Relaxed structures from a DFT study of CH3CH(CH3)OH adsorbed on Cu(111)

They can include metastable forms and reference structures, such as a clean host or a free molecule. Learned potentials proposed many of the starting structures, and made any amorphous part.

A slab (C3Cu64H8O), relaxed in rev-vdW-DF2 with the first 32 atoms held:
76
Lattice="10.2041 0 0 -5.102 8.837 0 0 0 25" pbc="T T F"
Cu 1.276 0.736 6
Cu 3.826 0.736 6
Cu 6.378 0.736 6
Cu 8.929 0.736 6
Cu 0 2.946 6
Cu 2.551 2.946 6
Cu 5.102 2.946 6
Cu 7.653 2.946 6
Cu -1.276 5.155 6
Cu 1.275 5.155 6
Cu 3.826 5.155 6
Cu 6.378 5.155 6
Cu -2.551 7.364 6
Cu 0 7.364 6
Cu 2.551 7.364 6
Cu 5.102 7.364 6
Cu 0 0 8.083
Cu 2.551 0 8.083
Cu 5.102 0 8.083
Cu 7.653 0 8.083
Cu -1.276 2.209 8.083
Cu 1.275 2.209 8.083
Cu 3.826 2.209 8.083
Cu 6.378 2.209 8.083
Cu -2.551 4.418 8.083
Cu 0 4.418 8.083
Cu 2.551 4.418 8.083
Cu 5.102 4.418 8.083
Cu -3.827 6.628 8.083
Cu -1.276 6.628 8.083
Cu 1.276 6.628 8.083
Cu 3.826 6.628 8.083
Cu -0.03 1.492 10.146
Cu 2.519 1.492 10.148
Cu 5.065 1.493 10.138
Cu 7.622 1.494 10.144
Cu 1.244 3.699 10.143
Cu 3.793 3.7 10.142
Cu 6.345 3.701 10.148
Cu -2.582 5.912 10.148
Cu -0.034 5.912 10.144
Cu 5.072 5.911 10.144
Cu -3.858 8.122 10.145
Cu -1.31 8.124 10.14
Cu -1.308 3.702 10.151
Cu 2.517 5.926 10.173
Cu 1.255 8.114 10.166
Cu 3.782 8.114 10.175
Cu 1.24 0.761 12.21
Cu 3.789 0.761 12.212
Cu 6.328 0.783 12.181
Cu 8.895 0.779 12.197
Cu -0.039 2.969 12.214
Cu 2.513 2.967 12.208
Cu 5.062 2.969 12.211
Cu 7.613 2.974 12.214
Cu -1.316 5.18 12.214
Cu 1.223 5.162 12.188
Cu 3.802 5.163 12.188
Cu 6.345 5.177 12.209
Cu -2.587 7.39 12.213
Cu -0.058 7.389 12.187
Cu 5.085 7.386 12.197
Cu 2.521 7.385 12.31
O 2.353 7.546 14.526
H 1.585 8.153 14.55
H 1.429 5.683 14.713
H 3.916 5.464 14.755
C 2.038 6.369 15.339
C 3.359 5.711 15.675
H 3.188 4.775 16.226
H 3.982 6.382 16.286
H 0.291 7.273 16.259
C 1.237 6.792 16.556
H 0.984 5.913 17.167
H 1.814 7.495 17.176

A slab (C3Cu64H8O), relaxed in rev-vdW-DF2 with the first 32 atoms held:
76
Lattice="10.2041 0 0 -5.102 8.837 0 0 0 25" pbc="T T F"
Cu 1.276 0.736 6
Cu 3.826 0.736 6
Cu 6.378 0.736 6
Cu 8.929 0.736 6
Cu 0 2.946 6
Cu 2.551 2.946 6
Cu 5.102 2.946 6
Cu 7.653 2.946 6
Cu -1.276 5.155 6
Cu 1.275 5.155 6
Cu 3.826 5.155 6
Cu 6.378 5.155 6
Cu -2.551 7.364 6
Cu 0 7.364 6
Cu 2.551 7.364 6
Cu 5.102 7.364 6
Cu 0 0 8.083
Cu 2.551 0 8.083
Cu 5.102 0 8.083
Cu 7.653 0 8.083
Cu -1.276 2.209 8.083
Cu 1.275 2.209 8.083
Cu 3.826 2.209 8.083
Cu 6.378 2.209 8.083
Cu -2.551 4.418 8.083
Cu 0 4.418 8.083
Cu 2.551 4.418 8.083
Cu 5.102 4.418 8.083
Cu -3.827 6.628 8.083
Cu -1.276 6.628 8.083
Cu 1.276 6.628 8.083
Cu 3.826 6.628 8.083
Cu 5.071 1.494 10.141
Cu 7.621 1.494 10.145
Cu -1.312 3.702 10.142
Cu 1.242 3.703 10.142
Cu 3.798 3.703 10.141
Cu 6.345 3.702 10.148
Cu -2.585 5.909 10.143
Cu -0.034 5.91 10.149
Cu 5.07 5.907 10.142
Cu -1.308 8.118 10.143
Cu 1.243 8.12 10.149
Cu 3.793 8.12 10.146
Cu -0.022 1.486 10.172
Cu 2.505 1.486 10.17
Cu 2.518 5.911 10.151
Cu -3.86 8.134 10.17
Cu 3.808 0.757 12.187
Cu 6.338 0.761 12.213
Cu 8.869 0.756 12.197
Cu -0.048 2.992 12.188
Cu 2.52 2.992 12.182
Cu 5.064 2.97 12.208
Cu 7.612 2.971 12.208
Cu -1.317 5.18 12.215
Cu 1.235 5.184 12.214
Cu 3.788 5.179 12.214
Cu 6.338 5.177 12.213
Cu -2.581 7.371 12.194
Cu -0.037 7.386 12.211
Cu 2.508 7.387 12.214
Cu 5.052 7.369 12.188
Cu 1.241 0.759 12.304
O 1.108 0.776 14.481
H 2.081 2.539 14.689
H -3.966 8.707 14.845
H 3.767 0.732 14.907
C 1.866 1.677 15.348
C 3.167 1.03 15.781
H 0.046 2.557 16.114
H 2.975 0.136 16.398
H 3.765 1.733 16.381
C 0.981 2.124 16.498
H 1.496 2.885 17.102
H 0.732 1.275 17.154

A slab (C3Cu64H8O), relaxed in rev-vdW-DF2 with the first 32 atoms held:
76
Lattice="10.2041 0 0 -5.102 8.837 0 0 0 25" pbc="T T F"
Cu 1.276 0.736 6
Cu 3.826 0.736 6
Cu 6.378 0.736 6
Cu 8.929 0.736 6
Cu 0 2.946 6
Cu 2.551 2.946 6
Cu 5.102 2.946 6
Cu 7.653 2.946 6
Cu -1.276 5.155 6
Cu 1.275 5.155 6
Cu 3.826 5.155 6
Cu 6.378 5.155 6
Cu -2.551 7.364 6
Cu 0 7.364 6
Cu 2.551 7.364 6
Cu 5.102 7.364 6
Cu 0 0 8.083
Cu 2.551 0 8.083
Cu 5.102 0 8.083
Cu 7.653 0 8.083
Cu -1.276 2.209 8.083
Cu 1.275 2.209 8.083
Cu 3.826 2.209 8.083
Cu 6.378 2.209 8.083
Cu -2.551 4.418 8.083
Cu 0 4.418 8.083
Cu 2.551 4.418 8.083
Cu 5.102 4.418 8.083
Cu -3.827 6.628 8.083
Cu -1.276 6.628 8.083
Cu 1.276 6.628 8.083
Cu 3.826 6.628 8.083
Cu -0.031 1.49 10.144
Cu 2.518 1.489 10.14
Cu 5.069 1.491 10.149
Cu -1.309 3.702 10.146
Cu 3.797 3.7 10.14
Cu 6.346 3.703 10.149
Cu -2.584 5.913 10.142
Cu 5.072 5.913 10.142
Cu -3.859 8.119 10.148
Cu -1.312 8.12 10.14
Cu 1.243 8.12 10.147
Cu 3.796 8.119 10.146
Cu 7.62 1.492 10.151
Cu 1.242 3.716 10.171
Cu -0.021 5.904 10.171
Cu 2.506 5.905 10.173
Cu 1.238 0.758 12.209
Cu 3.787 0.759 12.213
Cu 6.338 0.764 12.214
Cu 8.891 0.76 12.214
Cu -0.05 2.955 12.191
Cu 2.529 2.951 12.182
Cu 5.069 2.966 12.212
Cu 7.612 2.969 12.214
Cu -1.335 5.178 12.194
Cu 3.813 5.173 12.186
Cu 6.341 5.18 12.214
Cu -2.591 7.388 12.212
Cu -0.052 7.408 12.189
Cu 2.519 7.405 12.196
Cu 5.066 7.387 12.21
Cu 1.235 5.175 12.304
O 1.278 5.315 14.476
H 2.623 3.82 14.712
H 0.417 5.599 14.838
H 0.36 2.83 14.949
C 1.881 4.319 15.362
C 0.84 3.313 15.815
H 3.313 5.76 16.101
H 1.306 2.528 16.429
H 0.061 3.802 16.423
C 2.594 5.03 16.498
H 3.139 4.304 17.12
H 1.874 5.561 17.142

A slab (C3Cu64H8O), relaxed in rev-vdW-DF2 with the first 32 atoms held:
76
Lattice="10.2041 0 0 -5.102 8.837 0 0 0 25" pbc="T T F"
Cu 1.276 0.736 6
Cu 3.826 0.736 6
Cu 6.378 0.736 6
Cu 8.929 0.736 6
Cu 0 2.946 6
Cu 2.551 2.946 6
Cu 5.102 2.946 6
Cu 7.653 2.946 6
Cu -1.276 5.155 6
Cu 1.275 5.155 6
Cu 3.826 5.155 6
Cu 6.378 5.155 6
Cu -2.551 7.364 6
Cu 0 7.364 6
Cu 2.551 7.364 6
Cu 5.102 7.364 6
Cu 0 0 8.083
Cu 2.551 0 8.083
Cu 5.102 0 8.083
Cu 7.653 0 8.083
Cu -1.276 2.209 8.083
Cu 1.275 2.209 8.083
Cu 3.826 2.209 8.083
Cu 6.378 2.209 8.083
Cu -2.551 4.418 8.083
Cu 0 4.418 8.083
Cu 2.551 4.418 8.083
Cu 5.102 4.418 8.083
Cu -3.827 6.628 8.083
Cu -1.276 6.628 8.083
Cu 1.276 6.628 8.083
Cu 3.826 6.628 8.083
Cu -0.034 1.491 10.148
Cu 2.516 1.49 10.144
Cu 5.068 1.492 10.146
Cu 7.624 1.492 10.142
Cu -1.308 3.696 10.141
Cu 1.242 3.698 10.141
Cu 3.793 3.7 10.149
Cu -2.586 5.91 10.143
Cu 2.52 5.911 10.143
Cu 5.069 5.911 10.149
Cu -3.861 8.122 10.143
Cu 3.794 8.121 10.143
Cu 6.344 3.7 10.151
Cu -0.035 5.925 10.17
Cu -1.297 8.113 10.172
Cu 1.23 8.113 10.17
Cu 1.234 0.76 12.208
Cu 3.78 0.778 12.196
Cu 6.348 0.778 12.188
Cu 8.89 0.759 12.213
Cu -0.039 2.966 12.209
Cu 2.51 2.967 12.213
Cu 5.062 2.972 12.214
Cu 7.614 2.967 12.215
Cu -1.33 5.158 12.183
Cu 1.249 5.16 12.185
Cu 3.79 5.176 12.21
Cu 6.333 5.176 12.214
Cu -2.614 7.382 12.19
Cu 2.53 7.387 12.194
Cu 5.06 7.388 12.214
Cu -0.036 7.383 12.304
O -0.131 7.486 14.481
H -1.007 5.674 14.697
H 0.62 7.994 14.844
H 1.446 5.341 14.883
C -0.419 6.346 15.35
C 0.866 5.656 15.766
H -2.179 7.319 16.141
H 0.647 4.761 16.366
H 1.494 6.329 16.375
C -1.28 6.808 16.512
H -1.593 5.946 17.12
H -0.724 7.502 17.161

A slab (C3Cu64H8O), relaxed in rev-vdW-DF2 with the first 32 atoms held:
76
Lattice="10.2041 0 0 -5.102 8.837 0 0 0 25" pbc="T T F"
Cu 1.276 0.736 6
Cu 3.826 0.736 6
Cu 6.378 0.736 6
Cu 8.929 0.736 6
Cu 0 2.946 6
Cu 2.551 2.946 6
Cu 5.102 2.946 6
Cu 7.653 2.946 6
Cu -1.276 5.155 6
Cu 1.275 5.155 6
Cu 3.826 5.155 6
Cu 6.378 5.155 6
Cu -2.551 7.364 6
Cu 0 7.364 6
Cu 2.551 7.364 6
Cu 5.102 7.364 6
Cu 0 0 8.083
Cu 2.551 0 8.083
Cu 5.102 0 8.083
Cu 7.653 0 8.083
Cu -1.276 2.209 8.083
Cu 1.275 2.209 8.083
Cu 3.826 2.209 8.083
Cu 6.378 2.209 8.083
Cu -2.551 4.418 8.083
Cu 0 4.418 8.083
Cu 2.551 4.418 8.083
Cu 5.102 4.418 8.083
Cu -3.827 6.628 8.083
Cu -1.276 6.628 8.083
Cu 1.276 6.628 8.083
Cu 3.826 6.628 8.083
Cu -0.031 1.491 10.147
Cu 2.518 1.491 10.148
Cu 5.065 1.492 10.138
Cu 7.622 1.493 10.145
Cu 1.244 3.698 10.143
Cu 3.793 3.7 10.142
Cu 6.345 3.701 10.148
Cu -2.583 5.912 10.148
Cu -0.034 5.911 10.143
Cu 5.072 5.911 10.144
Cu -3.858 8.121 10.145
Cu -1.31 8.123 10.14
Cu -1.308 3.702 10.151
Cu 2.517 5.926 10.173
Cu 1.255 8.114 10.166
Cu 3.781 8.114 10.176
Cu 1.239 0.76 12.21
Cu 3.789 0.76 12.212
Cu 6.328 0.782 12.183
Cu 8.895 0.777 12.199
Cu -0.039 2.968 12.214
Cu 2.513 2.966 12.208
Cu 5.062 2.968 12.211
Cu 7.613 2.973 12.214
Cu -1.317 5.179 12.214
Cu 1.223 5.161 12.187
Cu 3.802 5.163 12.188
Cu 6.345 5.176 12.209
Cu -2.588 7.389 12.213
Cu -0.059 7.389 12.185
Cu 5.084 7.385 12.198
Cu 2.521 7.385 12.311
O 2.323 7.519 14.534
H 1.534 8.098 14.55
H 1.472 5.618 14.665
H 3.965 5.505 14.782
C 2.033 6.318 15.32
C 3.368 5.708 15.687
H 3.217 4.753 16.212
H 0.219 7.131 16.194
H 3.941 6.389 16.333
C 1.174 6.686 16.515
H 0.94 5.787 17.103
H 1.7 7.401 17.166
